Relaxed structures: Pm-3m Ti3AlN(100) on Im-3m W(110)

5 cells of Ti3AlN(100) on 12 of W(110), with [02-1] along [1-10]; the film is strained by +3.1% and −2.8% in the plane and +0.2% along its normal. The learned potential PET-MAD placed the film on the substrate, for up to three pairs of terminations. DFT then relaxed up to 6 Å on each side of the interface, with the rest of the substrate held and the rest of the film rigid, and the same atoms of each slab alone.

The interface (15 Al, 15 N, 45 Ti and 72 W atoms), relaxed in r2SCAN+rVV10:
147
Lattice="-7.295 5.1584 0 -5.4713 -7.7376 0 0 0 38.4" pbc="T T F"
W -7.294 -6.445 7.324
W -4.559 -6.445 7.324
W -10.942 -3.866 7.324
W -8.206 -3.866 7.324
W -5.47 -3.866 7.324
W -2.735 -3.866 7.324
W -9.118 -1.287 7.324
W -6.382 -1.287 7.324
W -3.647 -1.287 7.324
W -0.911 -1.287 7.324
W -7.294 1.292 7.324
W -4.559 1.292 7.324
W -5.47 -7.736 9.475
W -9.118 -5.157 9.475
W -6.382 -5.157 9.475
W -3.646 -5.157 9.475
W -10.03 -2.578 9.475
W -7.294 -2.578 9.475
W -4.558 -2.578 9.475
W -1.823 -2.578 9.475
W -8.206 0.001 9.475
W -5.47 0.001 9.475
W -2.734 0.001 9.475
W -6.382 2.58 9.475
W -4.559 -6.448 11.703
W -8.207 -3.869 11.703
W -5.471 -3.869 11.703
W -2.736 -3.869 11.703
W -9.119 -1.29 11.703
W -6.383 -1.29 11.703
W -3.648 -1.29 11.703
W -0.912 -1.29 11.703
W -7.295 1.29 11.703
W -4.559 1.29 11.703
W -1.824 1.29 11.703
W -5.471 3.869 11.703
W -9.119 -5.157 13.941
W -6.387 -5.167 13.933
W -10.03 -2.582 13.935
W -7.293 -2.577 13.933
W -4.561 -2.584 13.938
W -10.939 -0.003 13.937
W -8.207 -0.002 13.941
W -5.473 -0.003 13.937
W -2.734 -0.002 13.932
W -9.119 2.576 13.937
W -6.384 2.574 13.937
W -7.294 5.149 13.94
W -11.867 -1.313 16.149
W -8.204 -3.866 16.173
W -5.482 -3.879 16.157
W -9.096 -1.286 16.174
W -6.395 -1.288 16.174
W -3.65 -1.294 16.15
W -10.019 1.278 16.167
W -7.308 1.28 16.19
W -4.552 1.294 16.151
W -1.821 1.281 16.169
W -8.205 3.859 16.184
W -5.477 3.862 16.172
W -4.592 -2.683 18.305
W -10.059 -2.554 18.339
W -10.945 -0.063 18.339
W -6.367 -5.222 18.371
W -9.069 -5.061 18.397
W -1.884 -2.593 18.432
W -5.433 0.017 18.356
W -2.805 -0.029 18.351
W -6.319 2.565 18.381
W -7.256 -2.507 18.461
W -8.202 0.054 18.496
W -7.329 5.061 18.465
Ti -4.911 -6.239 20.608
Al -7.187 -4.13 20.637
Al -10.946 -3.713 20.602
Ti -8.888 -1.715 20.649
Ti -4.163 -1.686 20.586
Al -10.061 0.893 20.619
Ti -4.122 1.396 20.623
Al -1.794 -0.37 20.726
Al -6.457 -0.106 20.752
Ti -7.7 2.359 20.758
N -4.556 -2.247 22.632
Ti -6.58 -2.114 22.647
N -5.242 -6.323 22.7
Ti -7.252 -6.054 22.693
Ti -4.785 -4.287 22.698
N -8.585 -1.794 22.727
N -3.81 1.814 22.691
Ti -9.026 -3.853 22.756
Ti -2.51 -2.461 22.817
Ti -8.199 0.28 22.839
N -7.811 2.392 22.803
Ti -7.41 4.493 22.834
Ti -10.562 -1.491 22.877
Ti -4.198 -0.214 22.857
Ti -5.822 2.098 22.851
Ti -5.313 -6.358 24.8
Al -6.912 -4.072 24.779
Al -10.925 -3.554 24.83
Ti -4.598 -2.318 24.776
Ti -8.492 -1.774 24.806
Al -2.164 -0.448 24.812
Al -6.187 0.033 24.818
Al -10.2 0.575 24.814
Ti -3.759 1.896 24.798
Ti -7.836 2.37 24.836
N -5.274 -6.393 26.851
Ti -7.281 -6.141 26.853
Ti -4.904 -4.331 26.855
Ti -8.916 -3.815 26.855
Ti -2.54 -2.53 26.853
N -4.544 -2.266 26.851
Ti -6.552 -2.014 26.853
N -8.556 -1.751 26.851
Ti -10.564 -1.498 26.853
Ti -4.174 -0.204 26.855
Ti -8.187 0.312 26.855
N -3.815 1.86 26.851
Ti -5.822 2.112 26.853
N -7.827 2.376 26.851
Ti -7.457 4.438 26.855
Ti -5.27 -6.393 28.901
Al -6.91 -4.072 28.909
Al -10.922 -3.557 28.909
Ti -4.54 -2.267 28.901
Ti -8.552 -1.751 28.901
Al -2.168 -0.461 28.909
Al -6.181 0.054 28.909
Al -10.193 0.57 28.909
Ti -3.811 1.86 28.901
Ti -7.823 2.376 28.901
Ti -7.276 -6.136 30.767
Ti -4.906 -4.333 30.768
Ti -8.918 -3.817 30.768
Ti -2.535 -2.525 30.767
Ti -6.547 -2.009 30.767
Ti -10.559 -1.493 30.767
Ti -4.177 -0.206 30.768
Ti -8.189 0.309 30.768
Ti -5.817 2.118 30.767
Ti -7.459 4.436 30.768
N -5.269 -6.398 31.098
N -4.539 -2.271 31.098
N -8.551 -1.755 31.098
N -3.809 1.856 31.098
N -7.822 2.372 31.098

The strained slab of Pm-3m Ti3AlN(100) alone (15 Al, 15 N and 45 Ti atoms), relaxed in r2SCAN+rVV10:
75
Lattice="-7.295 5.1584 0 -5.4713 -7.7376 0 0 0 24" pbc="T T F"
Ti -5.269 -6.418 6.843
Ti -4.54 -2.292 6.843
Ti -8.552 -1.776 6.843
Ti -3.81 1.835 6.843
Ti -7.822 2.351 6.843
Al -6.91 -4.096 6.874
Al -10.923 -3.581 6.874
Al -2.169 -0.486 6.874
Al -6.181 0.03 6.874
Al -10.193 0.546 6.874
N -5.269 -6.417 8.83
N -4.539 -2.291 8.83
N -8.552 -1.775 8.83
N -3.81 1.836 8.83
N -7.822 2.352 8.83
Ti -7.275 -6.16 8.881
Ti -4.904 -4.354 8.919
Ti -8.917 -3.838 8.919
Ti -2.533 -2.549 8.882
Ti -6.546 -2.033 8.881
Ti -10.558 -1.517 8.882
Ti -4.175 -0.227 8.919
Ti -8.187 0.289 8.919
Ti -5.816 2.094 8.882
Ti -7.458 4.415 8.919
Ti -5.269 -6.418 10.881
Al -6.91 -4.096 10.898
Al -10.923 -3.58 10.898
Ti -4.54 -2.291 10.881
Ti -8.552 -1.775 10.881
Al -2.169 -0.485 10.898
Al -6.181 0.031 10.898
Al -10.193 0.547 10.898
Ti -3.81 1.836 10.881
Ti -7.822 2.352 10.881
N -5.271 -6.414 12.926
Ti -7.278 -6.162 12.929
Ti -4.901 -4.352 12.93
Ti -8.913 -3.836 12.93
Ti -2.537 -2.551 12.929
N -4.541 -2.287 12.926
Ti -6.549 -2.035 12.929
N -8.553 -1.771 12.926
Ti -10.561 -1.519 12.929
Ti -4.171 -0.225 12.93
Ti -8.183 0.291 12.93
N -3.812 1.839 12.926
Ti -5.819 2.092 12.929
N -7.824 2.355 12.926
Ti -7.454 4.418 12.93
Ti -5.267 -6.414 14.976
Al -6.907 -4.093 14.985
Al -10.919 -3.577 14.985
Ti -4.537 -2.288 14.976
Ti -8.549 -1.772 14.976
Al -2.165 -0.482 14.985
Al -6.178 0.033 14.985
Al -10.19 0.549 14.985
Ti -3.808 1.839 14.976
Ti -7.82 2.355 14.976
Ti -7.273 -6.157 16.843
Ti -4.903 -4.354 16.844
Ti -8.915 -3.838 16.844
Ti -2.532 -2.546 16.843
Ti -6.544 -2.03 16.843
Ti -10.556 -1.514 16.843
Ti -4.174 -0.227 16.844
Ti -8.186 0.289 16.844
Ti -5.814 2.097 16.843
Ti -7.456 4.415 16.844
N -5.265 -6.419 17.174
N -4.536 -2.292 17.174
N -8.548 -1.776 17.174
N -3.806 1.835 17.174
N -7.819 2.351 17.174

The interface (15 Al, 15 N, 45 Ti and 72 W atoms), relaxed in r2SCAN+rVV10:
147
Lattice="-7.295 5.1584 0 -5.4713 -7.7376 0 0 0 38.4" pbc="T T F"
W -7.294 -6.445 7.362
W -4.559 -6.445 7.362
W -10.942 -3.866 7.362
W -8.206 -3.866 7.362
W -5.47 -3.866 7.362
W -2.735 -3.866 7.362
W -9.118 -1.287 7.362
W -6.382 -1.287 7.362
W -3.647 -1.287 7.362
W -0.911 -1.287 7.362
W -7.294 1.292 7.362
W -4.559 1.292 7.362
W -5.47 -7.736 9.514
W -9.118 -5.157 9.514
W -6.382 -5.157 9.514
W -3.646 -5.157 9.514
W -10.03 -2.578 9.514
W -7.294 -2.578 9.514
W -4.558 -2.578 9.514
W -1.823 -2.578 9.514
W -8.206 0.001 9.514
W -5.47 0.001 9.514
W -2.734 0.001 9.514
W -6.382 2.58 9.514
W -4.559 -6.448 11.742
W -8.207 -3.869 11.742
W -5.471 -3.869 11.742
W -2.736 -3.869 11.742
W -9.119 -1.29 11.742
W -6.383 -1.29 11.742
W -3.648 -1.29 11.742
W -0.912 -1.29 11.742
W -7.295 1.29 11.742
W -4.559 1.29 11.742
W -1.824 1.29 11.742
W -5.471 3.869 11.742
W -6.379 -5.161 13.974
W -3.644 -5.151 13.976
W -10.029 -2.573 13.966
W -7.297 -2.579 13.98
W -4.559 -2.579 13.982
W -1.824 -2.579 13.983
W -8.209 0.002 13.978
W -5.469 -0.002 13.978
W -2.739 -0.008 13.976
W -0.004 0.003 13.974
W -6.381 2.579 13.98
W -3.649 2.573 13.967
W -8.216 -3.893 16.164
W -5.451 -3.887 16.206
W -2.735 -3.861 16.25
W -10.934 -3.844 16.164
W -11.838 -1.269 16.207
W -9.134 -1.271 16.215
W -6.386 -1.297 16.194
W -3.648 -1.298 16.25
W -0.932 -1.272 16.206
W -7.292 1.298 16.194
W -4.545 1.272 16.215
W -1.84 1.269 16.207
W -7.351 -2.701 18.307
W -6.327 2.702 18.309
W -5.438 -7.666 18.384
W -6.417 -5.23 18.384
W -9.981 -2.485 18.428
W -8.139 0.028 18.439
W -5.539 -0.027 18.44
W -3.696 2.486 18.427
W -4.645 -2.56 18.459
W -9.034 2.56 18.459
W -3.602 -5.058 18.623
W -2.783 -0.1 18.623
N -6.84 -0.002 20.526
Ti -5.57 -4.092 20.639
Ti -0.814 -1.066 20.639
Ti -7.664 -6.063 20.741
Ti -9.576 -3.87 20.727
Ti -7.317 -1.911 20.746
Ti -11.487 -1.677 20.741
Ti -6.365 1.907 20.748
N -3.66 -4.758 20.772
Ti -3.19 -2.582 20.759
N -2.725 -0.403 20.772
Ti -4.715 -0.28 20.874
Ti -8.966 0.271 20.872
N -6.108 3.989 21.05
N -7.572 -3.992 21.051
Ti -6.842 -0.005 22.803
Ti -3.682 -4.659 22.861
Al -5.189 -2.293 22.888
Al -9.247 -1.803 22.899
Ti -2.698 -0.502 22.861
Al -4.433 1.799 22.898
Al -8.49 2.289 22.887
Al -5.927 -6.449 22.968
Ti -7.502 -4.072 22.991
Ti -6.176 4.07 22.99
N -3.547 -4.641 24.93
Ti -9.575 -3.871 24.939
Ti -3.19 -2.581 24.939
N -2.837 -0.52 24.93
Ti -4.831 -0.258 24.895
N -6.839 -0.001 24.912
Ti -8.848 0.254 24.897
Ti -5.547 -4.356 24.985
N -7.567 -4.109 24.993
Ti -7.218 -2.036 24.959
Ti -11.251 -1.544 24.967
Ti -0.837 -0.805 24.985
Ti -2.427 1.541 24.966
Ti -6.461 2.034 24.958
N -6.113 4.107 24.993
Al -5.927 -6.449 26.98
Ti -3.557 -4.644 27
Ti -7.569 -4.129 27
Al -5.198 -2.322 26.98
Al -9.21 -1.807 26.98
Ti -2.827 -0.518 27
Ti -6.84 -0.002 27
Al -4.468 1.804 26.98
Al -8.481 2.32 26.98
Ti -6.11 4.125 27
Ti -3.194 -2.582 29.023
Ti -7.206 -2.066 29.023
Ti -11.218 -1.55 29.023
Ti -2.464 1.545 29.023
Ti -6.476 2.061 29.023
N -3.559 -4.645 29.05
Ti -5.568 -4.388 29.052
N -7.572 -4.129 29.05
Ti -9.58 -3.872 29.052
Ti -0.826 -0.777 29.052
N -2.83 -0.518 29.05
Ti -4.838 -0.262 29.052
N -6.842 -0.002 29.05
Ti -8.851 0.254 29.052
N -6.113 4.125 29.05
Al -5.929 -6.449 30.995
Al -5.199 -2.322 30.995
Al -9.212 -1.806 30.995
Al -4.47 1.805 30.995
Al -8.482 2.32 30.995
Ti -3.561 -4.643 31.058
Ti -7.573 -4.127 31.058
Ti -2.832 -0.516 31.058
Ti -6.844 0 31.058
Ti -6.114 4.126 31.058

The strained slab of Pm-3m Ti3AlN(100) alone (15 Al, 15 N and 45 Ti atoms), relaxed in r2SCAN+rVV10:
75
Lattice="-7.295 5.1584 0 -5.4713 -7.7376 0 0 0 24" pbc="T T F"
N -3.553 -4.645 6.833
N -7.565 -4.129 6.833
N -2.823 -0.518 6.833
N -6.836 -0.002 6.833
N -6.106 4.124 6.833
Ti -5.559 -4.386 7.14
Ti -9.572 -3.87 7.14
Ti -0.818 -0.775 7.14
Ti -4.83 -0.259 7.14
Ti -8.842 0.256 7.14
Ti -3.189 -2.581 7.162
Ti -7.201 -2.065 7.162
Ti -11.213 -1.549 7.162
Ti -2.459 1.546 7.162
Ti -6.471 2.062 7.162
Al -5.924 -6.45 9.011
Ti -3.553 -4.645 9.029
Ti -7.565 -4.129 9.029
Al -5.195 -2.323 9.011
Al -9.207 -1.807 9.011
Ti -2.823 -0.518 9.029
Ti -6.836 -0.002 9.029
Al -4.465 1.804 9.011
Al -8.477 2.319 9.011
Ti -6.106 4.125 9.029
N -3.554 -4.644 11.067
Ti -5.56 -4.386 11.071
N -7.566 -4.128 11.067
Ti -9.572 -3.87 11.071
Ti -3.188 -2.581 11.083
Ti -7.2 -2.065 11.083
Ti -11.212 -1.55 11.083
Ti -0.818 -0.775 11.071
N -2.825 -0.517 11.067
Ti -4.83 -0.259 11.071
N -6.837 -0.001 11.067
Ti -8.842 0.256 11.071
Ti -2.458 1.545 11.083
Ti -6.47 2.061 11.083
N -6.107 4.125 11.067
Al -5.924 -6.45 13.096
Ti -3.553 -4.645 13.116
Ti -7.565 -4.129 13.116
Al -5.194 -2.323 13.096
Al -9.206 -1.807 13.096
Ti -2.824 -0.518 13.116
Ti -6.836 -0.002 13.116
Al -4.465 1.804 13.096
Al -8.477 2.32 13.096
Ti -6.106 4.124 13.116
Ti -3.19 -2.582 15.139
Ti -7.202 -2.066 15.139
Ti -11.214 -1.55 15.139
Ti -2.46 1.545 15.139
Ti -6.472 2.061 15.139
N -3.556 -4.645 15.166
Ti -5.564 -4.389 15.168
N -7.568 -4.129 15.166
Ti -9.576 -3.873 15.168
Ti -0.822 -0.778 15.168
N -2.826 -0.518 15.166
Ti -4.835 -0.262 15.168
N -6.838 -0.002 15.166
Ti -8.847 0.254 15.168
N -6.109 4.124 15.166
Al -5.925 -6.449 17.111
Al -5.196 -2.323 17.111
Al -9.208 -1.807 17.111
Al -4.466 1.804 17.111
Al -8.478 2.32 17.111
Ti -3.557 -4.643 17.173
Ti -7.57 -4.127 17.173
Ti -2.828 -0.517 17.173
Ti -6.84 -0.001 17.173
Ti -6.111 4.126 17.173
